Relaxed surfaces of SrSnO3 (Pnma)

Miller indices refer to the conventional cell with roughly a = 5.7 Å, b = 8.1 Å, c = 5.7 Å. A slab's termination, or an adsorbate's site, needn't be the most stable one. Unless it was free, the lattice is the bulk crystal's, which may come from another functional.

A (010) slab (24 O, 8 Sn and 8 Sr atoms), relaxed in r2SCAN+rVV10 with the first 14 atoms held:
40
Lattice="5.7065 0 0 0 5.7117 0 0 0 29.7993" pbc="T T F"
O 1.239 1.614 13.462
O 1.614 4.469 13.462
Sn 0 0 13.748
Sn 2.853 2.856 13.748
O 4.092 1.242 14.035
O 4.467 4.098 14.035
O 0.386 0.075 15.764
Sr 5.675 2.703 15.764
O 2.468 2.931 15.764
Sr 2.885 5.559 15.764
O 4.092 1.242 17.494
O 4.467 4.098 17.494
Sn 0 0 17.78
Sn 2.853 2.856 17.78
O 0.296 0.097 7.679
O 2.557 2.953 7.679
Sr 0.09 2.662 7.851
Sr 2.764 5.518 7.851
O 4.023 1.167 9.478
O 4.536 4.023 9.478
Sn 2.864 2.844 9.691
Sn 5.696 5.7 9.691
O 1.184 1.664 9.969
O 1.67 4.52 9.969
Sr 2.829 0.16 11.748
O 3.22 2.778 11.727
Sr 0.025 3.016 11.748
O 5.34 5.634 11.727
O 1.239 1.615 18.082
O 1.614 4.471 18.082
O 3.216 2.803 19.796
O 5.344 5.659 19.796
Sr 2.81 0.133 19.863
Sr 0.043 2.989 19.863
O 1.303 1.554 21.59
O 1.55 4.41 21.59
Sn 5.657 0.021 21.787
Sn 2.903 2.877 21.787
O 4.057 1.227 22.041
O 4.503 4.082 22.041

A (121) slab (48 O, 16 Sn and 16 Sr atoms), relaxed in r2SCAN+rVV10:
80
Lattice="8.0739 0 0 -0.0074 11.4115 0 0 0 26.5008" pbc="T T F"
O 3.985 1.73 7.909
O 7.968 3.953 7.92
O 4.092 7.455 7.932
O 7.999 9.661 7.917
Sr 2.019 2.927 8.72
O 2.032 5.604 8.81
Sr 2.056 8.573 8.781
Sr 6.035 2.826 8.878
Sr 6.102 8.485 8.902
O 2.053 11.143 9.019
Sn 4.038 0.176 9.074
O 6.094 0.24 9.112
Sn 0.021 5.516 9.072
Sn 4.022 5.887 9.08
Sn 0.009 11.221 9.072
O 6.067 5.775 9.21
O 0.248 1.645 10.024
O 3.968 4.029 10.002
O 0.156 7.367 9.995
O 4.195 9.743 10.016
O 3.89 1.14 10.824
O 0.102 4.555 10.823
O 3.867 6.847 10.824
O 7.946 10.252 10.82
O 6.07 2.771 11.547
Sr 6.017 0.057 11.809
Sn 0.016 2.798 11.802
Sn 4.052 2.889 11.802
O 6.06 8.295 11.765
Sn 0.007 8.5 11.799
Sn 4.045 8.596 11.799
Sr 2.057 5.625 11.943
Sr 6.112 5.701 11.868
O 2.021 8.796 11.859
Sr 1.955 11.395 11.86
O 2.032 2.918 12.057
O 7.963 1.124 12.957
O 4.195 4.563 12.952
O 0.125 6.828 12.953
O 4.218 10.25 12.973
O 4.159 1.705 13.544
O 7.897 3.99 13.527
O 3.916 7.413 13.548
O 7.92 9.677 13.548
O 2.008 11.323 14.443
Sr 2.086 2.846 14.641
O 2.02 5.445 14.642
Sr 6.003 8.54 14.633
Sr 1.984 8.616 14.558
Sn 4.032 0.031 14.699
Sr 6.105 2.773 14.692
Sn -0.004 5.645 14.702
Sn 4.034 5.74 14.702
O 6.055 5.946 14.735
Sn 8.062 11.351 14.698
O 6.052 0.058 14.954
O 0.158 1.69 15.677
O 4.168 3.989 15.681
O 0.173 7.394 15.676
O 3.939 9.685 15.678
O 3.8 1.185 16.477
O 7.919 4.498 16.484
O 3.884 6.874 16.505
O 0.073 10.212 16.499
O 6.047 8.465 17.29
O 6.028 2.589 17.389
Sn 0.01 2.653 17.427
Sn 4.032 3.02 17.429
Sn 0.019 8.354 17.42
Sn 4.02 8.725 17.429
O 1.987 3.097 17.482
Sr 6.087 0.003 17.623
Sr 6.012 5.755 17.598
Sr 1.985 5.668 17.72
O 2.008 8.637 17.69
Sr 2.021 11.313 17.78
O 0.063 1.099 18.592
O 4.116 4.58 18.584
O 8.023 6.786 18.569
O 4.146 10.288 18.581

A (101) slab (36 O, 12 Sn and 12 Sr atoms), relaxed in r2SCAN+rVV10 with the first 20 atoms held:
60
Lattice="8.0644 0 0 0 8.0739 0 0 0 25.9484" pbc="T T F"
O 2.016 3.806 11.737
O 4.319 2.006 11.799
O 7.778 2.006 11.799
O 6.048 7.737 11.843
Sn 0 4.026 12.063
Sn 4.032 4.026 12.063
Sn 0 8.063 12.063
Sn 4.032 8.063 12.063
O 2.016 0.315 12.283
O 0.287 6.046 12.327
O 3.745 6.046 12.327
O 6.048 4.245 12.389
Sr 6.048 2.091 13.951
Sr 6.048 6.173 13.996
O 4.319 0.251 14.083
O 7.778 0.251 14.083
O 0.287 3.76 14.08
O 3.745 3.76 14.08
Sr 2.016 1.92 14.211
Sr 2.016 5.912 14.167
O 6.048 3.705 7.829
O 4.299 6.036 7.839
O 7.798 6.036 7.839
O 2.016 7.841 7.753
Sn 4.055 4.041 8.061
Sn 8.041 4.041 8.061
Sn 0.038 8.028 8.052
Sn 3.994 8.028 8.052
O 6.048 0.14 8.244
O 0.163 1.997 8.247
O 3.869 1.997 8.247
O 2.016 4.163 8.242
Sr 6.048 2.077 9.906
Sr 6.048 6.117 9.871
O 0.269 7.825 10.045
O 3.763 7.825 10.045
Sr 2.016 1.916 10.053
O 4.298 4.276 10.05
O 7.799 4.276 10.05
Sr 2.016 5.954 10.098
O 2.016 7.789 15.823
O 6.048 3.679 15.86
O 4.362 6.047 15.869
O 7.735 6.047 15.869
Sn 0.006 4.028 16.116
Sn 4.027 4.028 16.116
Sn 4.047 8.065 16.125
Sn 8.05 8.065 16.125
O 0.332 2.008 16.311
O 3.7 2.008 16.311
O 2.016 4.398 16.274
O 6.048 0.277 16.432
Sr 6.048 2.266 17.926
Sr 6.048 6.06 17.892
Sr 2.016 1.763 18.048
Sr 2.016 6.104 18.014
O 4.299 4.17 18.129
O 7.798 4.17 18.129
O 0.275 7.892 18.143
O 3.757 7.892 18.143

A (001) slab (24 O, 8 Sn and 8 Sr atoms), relaxed in r2SCAN+rVV10:
40
Lattice="5.7117 0 0 0 8.0644 0 0 0 26.4381" pbc="T T F"
O 4.591 0.079 7.93
O 4.591 3.953 7.93
O 2.608 6.048 8.53
Sr 0.004 6.048 8.585
Sr 0.039 2.016 8.839
Sn 2.993 4.08 9.026
Sn 2.993 8.017 9.026
O 2.613 2.016 9.125
O 1.197 4.245 10.038
O 1.197 7.852 10.038
O 3.998 4.264 10.756
O 3.998 7.833 10.756
O 5.615 2.016 11.4
Sn 0.035 0.003 11.767
Sr 3.013 2.016 11.817
Sn 0.035 4.03 11.767
Sr 2.69 6.048 11.843
O 0.133 6.048 12.128
O 1.676 0.258 12.971
O 1.676 3.774 12.971
O 4.532 0.258 13.467
O 4.532 3.774 13.467
O 2.989 6.048 14.31
Sr 0.158 2.016 14.621
Sr 5.546 6.048 14.595
Sn 2.891 0.003 14.671
Sn 2.891 4.03 14.671
O 2.759 2.016 15.038
O 1.142 4.264 15.682
O 1.142 7.833 15.682
O 4.053 4.245 16.4
O 4.053 7.852 16.4
O 5.469 2.016 17.313
Sn 0.137 4.08 17.412
Sn 0.137 8.017 17.412
Sr 2.895 2.016 17.599
Sr 2.86 6.048 17.853
O 5.464 6.048 17.908
O 1.736 0.079 18.508
O 1.736 3.953 18.508

A (100) slab (24 O, 8 Sn and 8 Sr atoms), relaxed in r2SCAN+rVV10:
40
Lattice="5.7065 0 0 0 8.0644 0 0 0 26.4522" pbc="T T F"
O 1.173 4.128 7.896
O 1.173 7.969 7.896
Sr 0.128 2.016 8.609
Sr 0.064 6.048 8.947
O 3.31 6.048 8.866
O 2.714 2.016 9.024
Sn 2.744 4.087 9.037
Sn 2.744 8.01 9.037
O 4.541 0.226 10.003
O 4.541 3.806 10.003
O 1.689 4.282 10.745
O 1.689 7.814 10.745
Sr 2.843 2.016 11.651
O 5.309 6.048 11.726
O 0.292 2.016 11.815
Sn 5.65 4.044 11.765
Sn 5.65 8.052 11.765
Sr 2.802 6.048 12.07
O 4.003 0.24 12.97
O 4.003 3.792 12.97
O 1.15 4.272 13.483
O 1.15 7.825 13.483
Sr 5.655 2.016 14.383
O 3.145 6.048 14.637
Sn 2.797 0.012 14.687
O 2.455 2.016 14.726
Sn 2.797 4.02 14.687
Sr 5.697 6.048 14.801
O 4.542 0.25 15.707
O 4.542 3.782 15.707
O 1.687 4.258 16.449
O 1.687 7.839 16.449
Sn 5.597 0.055 17.415
Sn 5.597 3.978 17.415
O 5.568 6.048 17.429
Sr 2.917 2.016 17.505
O 0.457 2.016 17.586
Sr 2.981 6.048 17.843
O 4.026 0.095 18.556
O 4.026 3.937 18.556

A (120) slab (48 O, 16 Sn and 16 Sr atoms), relaxed in r2SCAN+rVV10:
80
Lattice="5.7065 0 0 0 13.9832 0 0 0 28.3219" pbc="T T F"
O 5.436 1.064 7.201
O 0.937 8.142 7.61
Sr 0.046 12.938 8.289
Sr 0.013 6.043 8.419
Sn 5.684 2.375 8.524
O 3.296 6.014 8.557
Sn 5.647 9.412 8.604
O 4.153 10.648 8.596
O 2.454 13.044 8.613
O 1.168 3.869 8.933
O 4.056 3.096 9.376
O 1.27 10.469 9.599
Sn 2.861 4.689 9.941
Sr 2.689 8.123 9.9
O 5.154 8.101 10.038
Sn 2.885 11.698 9.983
Sr 2.885 0.975 10.071
O 0.422 1.19 10.095
O 4.566 12.812 10.528
O 1.471 6.086 10.686
O 4.389 5.47 11.136
O 1.659 12.772 11.335
O 3.304 10.39 11.533
O 2.448 3.524 11.643
Sr 5.675 3.421 11.692
Sn 5.652 6.97 11.703
Sn 0.036 13.957 11.747
Sr 0.068 10.668 11.861
O 4.138 1.189 12.195
O 1.254 8.462 12.297
O 4.123 7.841 12.722
O 1.249 1.172 12.861
Sr 2.867 5.711 13.231
Sn 2.851 2.346 13.31
Sn 2.86 9.335 13.257
O 0.392 5.885 13.394
O 5.309 12.775 13.36
Sr 2.838 12.942 13.49
O 4.428 3.535 13.864
O 1.595 10.78 14.034
O 4.449 10.233 14.288
O 1.575 3.495 14.457
Sr 5.691 8.071 14.832
O 3.245 1.145 14.928
Sn 5.705 4.684 15.011
O 2.455 8.238 14.962
Sr 0.014 1.319 15.091
Sn 0.006 11.678 15.065
O 4.103 5.858 15.461
O 1.27 13.172 15.599
O 4.107 12.551 16.025
O 1.284 5.841 16.127
Sr 2.921 10.345 16.461
Sn 2.799 0.06 16.619
Sr 2.822 3.609 16.63
Sn 2.889 7.056 16.574
O 5.302 3.506 16.678
O 0.451 10.623 16.789
O 4.513 8.241 16.987
O 1.535 1.56 17.185
O 4.324 0.944 17.636
O 1.713 8.201 17.793
O 3.275 5.839 18.227
Sr 0.032 6.055 18.251
Sn 0.032 9.315 18.339
O 2.301 12.912 18.283
Sn 0.008 2.34 18.381
Sr 5.543 12.89 18.422
O 4.123 10.544 18.723
O 1.202 3.934 18.946
O 4.021 3.161 19.389
O 5.307 7.969 19.709
O 1.3 10.365 19.726
Sn 2.794 11.601 19.718
O 0.442 1.016 19.765
Sn 2.83 4.654 19.798
Sr 2.866 0.987 19.903
Sr 2.899 8.075 20.033
O 3.791 12.871 20.712
O 2.582 5.966 21.121

A (010) slab (24 O, 8 Sn and 8 Sr atoms), relaxed in r2SCAN+rVV10:
40
Lattice="5.7065 0 0 0 5.7117 0 0 0 31.5287" pbc="T T F"
O 0.436 0.089 7.669
Sr 2.758 5.581 7.885
O 4.252 4.166 9.317
O 3.957 1.235 9.449
Sn 5.668 0.038 9.559
Sn 2.858 2.854 9.889
O 1.576 4.415 9.958
O 1.322 1.556 10.104
O 5.318 5.617 11.649
Sr 2.811 0.121 11.731
Sr 0.055 3.021 11.695
O 3.302 2.815 11.819
O 1.237 1.609 13.443
O 1.586 4.445 13.446
Sn 5.694 0 13.704
Sn 2.845 2.852 13.796
O 4.09 1.237 14.043
O 4.446 4.121 14.06
O 0.4 0.076 15.736
Sr 5.67 2.703 15.753
O 2.454 2.932 15.793
Sr 2.889 5.559 15.775
O 4.114 1.265 17.469
O 4.469 4.093 17.486
Sn 0.008 5.708 17.733
Sn 2.866 2.856 17.825
O 1.267 1.59 18.083
O 1.616 4.465 18.086
O 5.258 5.671 19.709
Sr 2.798 0.165 19.833
Sr 0.042 2.977 19.798
O 3.242 2.761 19.88
O 1.532 4.411 21.425
O 1.277 1.559 21.571
Sn 5.702 5.709 21.64
Sn 2.892 2.894 21.97
O 4.603 4.09 22.079
O 4.308 1.311 22.212
Sr 0.095 2.725 23.643
O 2.417 2.944 23.86

A (010) slab (36 O, 12 Sn and 12 Sr atoms), relaxed in r2SCAN+rVV10 with the first 26 atoms held:
60
Lattice="5.7065 0 0 0 5.7117 0 0 0 37.8637" pbc="T T F"
O 4.092 1.242 14.035
O 4.467 4.098 14.035
O 0.386 0.075 15.764
Sr 5.675 2.703 15.764
O 2.468 2.931 15.764
Sr 2.885 5.559 15.764
O 4.092 1.242 17.494
O 4.467 4.098 17.494
Sn 0 0 17.78
Sn 2.853 2.856 17.78
O 1.239 1.614 18.067
O 1.614 4.469 18.067
Sr 2.822 0.152 19.797
O 3.239 2.781 19.797
Sr 0.032 3.008 19.797
O 5.321 5.637 19.797
O 1.239 1.614 21.526
O 1.614 4.469 21.526
Sn 0 0 21.813
Sn 2.853 2.856 21.813
O 4.092 1.242 22.099
O 4.467 4.098 22.099
O 0.386 0.075 23.829
Sr 5.675 2.703 23.829
O 2.468 2.931 23.829
Sr 2.885 5.559 23.829
O 0.295 0.095 7.681
O 2.559 2.951 7.681
Sr 0.09 2.664 7.854
Sr 2.763 5.52 7.854
O 4.023 1.165 9.483
O 4.537 4.021 9.483
Sn 2.863 2.842 9.693
Sn 5.697 5.698 9.693
O 1.184 1.661 9.971
O 1.669 4.517 9.971
O 3.217 2.777 11.729
O 5.343 5.633 11.729
Sr 2.83 0.158 11.753
Sr 0.023 3.014 11.753
O 1.238 1.614 13.471
O 1.615 4.47 13.471
Sn 0.002 0.001 13.748
Sn 2.851 2.857 13.748
O 4.09 1.239 25.565
O 4.47 4.095 25.565
Sn 2.849 2.853 25.84
Sn 0.004 5.709 25.84
O 1.236 1.616 26.139
O 1.618 4.472 26.139
Sr 2.814 0.129 27.925
O 3.211 2.801 27.857
Sr 0.039 2.985 27.925
O 5.349 5.657 27.857
O 1.303 1.553 29.654
O 1.55 4.409 29.654
Sn 5.658 0.02 29.849
Sn 2.902 2.875 29.849
O 4.059 1.227 30.103
O 4.501 4.083 30.103

A (101) slab (60 O, 20 Sn and 20 Sr atoms), relaxed in r2SCAN+rVV10 with the first 40 atoms held:
100
Lattice="8.0644 0 0 0 8.0739 0 0 0 34.0223" pbc="T T F"
Sr 6.048 2.091 13.951
Sr 6.048 6.173 13.996
O 4.319 0.251 14.083
O 7.778 0.251 14.083
O 0.287 3.76 14.08
O 3.745 3.76 14.08
Sr 2.016 1.92 14.211
Sr 2.016 5.912 14.167
O 4.319 6.039 15.836
O 7.778 6.039 15.836
O 2.016 7.84 15.774
O 6.048 3.696 15.88
Sn 0 4.022 16.1
Sn 4.032 4.022 16.1
Sn 0 8.059 16.1
Sn 4.032 8.059 16.1
O 2.016 4.348 16.32
O 6.048 0.205 16.426
O 0.287 2.005 16.364
O 3.745 2.005 16.364
Sr 6.048 2.132 18.033
Sr 6.048 6.124 17.988
O 4.319 4.284 18.12
O 7.778 4.284 18.12
O 0.287 7.793 18.117
O 3.745 7.793 18.117
Sr 2.016 1.872 18.204
Sr 2.016 5.953 18.248
O 2.016 3.799 19.811
O 4.319 1.999 19.873
O 7.778 1.999 19.873
O 6.048 7.73 19.917
Sn 0 4.018 20.137
Sn 4.032 4.018 20.137
Sn 0 8.055 20.137
Sn 4.032 8.055 20.137
O 2.016 0.307 20.357
O 0.287 6.038 20.401
O 3.745 6.038 20.401
O 6.048 4.238 20.463
O 6.048 3.707 7.827
O 4.293 6.032 7.847
O 7.803 6.032 7.847
O 2.016 7.843 7.755
Sn 4.055 4.037 8.063
Sn 8.042 4.037 8.063
Sn 0.038 8.024 8.053
Sn 3.995 8.024 8.053
O 6.048 0.133 8.242
O 0.161 1.994 8.238
O 3.871 1.994 8.238
O 2.016 4.157 8.243
Sr 6.048 2.072 9.898
Sr 6.048 6.107 9.875
Sr 2.016 1.91 10.036
O 0.271 7.834 10.047
O 3.761 7.834 10.047
O 4.3 4.263 10.052
O 7.796 4.263 10.052
Sr 2.016 5.955 10.098
O 2.016 3.79 11.721
O 4.341 2.005 11.802
O 7.756 2.005 11.802
O 6.048 7.72 11.833
Sn 0.002 4.018 12.067
Sn 4.03 4.018 12.067
Sn 0.001 8.067 12.067
Sn 4.031 8.067 12.067
O 2.016 0.335 12.268
O 0.302 6.045 12.306
O 3.73 6.045 12.306
O 6.048 4.261 12.388
Sr 6.048 2.067 22.021
Sr 6.048 6.158 22.06
O 4.31 0.22 22.164
O 7.786 0.22 22.164
O 0.287 3.788 22.156
O 3.746 3.788 22.156
Sr 2.016 5.918 22.209
Sr 2.016 1.927 22.265
O 6.048 3.662 23.93
O 2.016 7.77 23.898
O 4.378 6.045 23.965
O 7.718 6.045 23.965
Sn 0.005 4.027 24.193
Sn 4.027 4.027 24.193
Sn 4.045 8.062 24.204
Sn 8.052 8.062 24.204
O 0.347 2.006 24.358
O 3.685 2.006 24.358
O 2.016 4.404 24.351
O 6.048 0.289 24.497
Sr 6.048 2.257 26.006
Sr 6.048 6.054 25.972
Sr 2.016 1.787 26.115
Sr 2.016 6.118 26.083
O 4.299 4.148 26.207
O 7.798 4.148 26.207
O 0.273 7.905 26.222
O 3.76 7.905 26.222
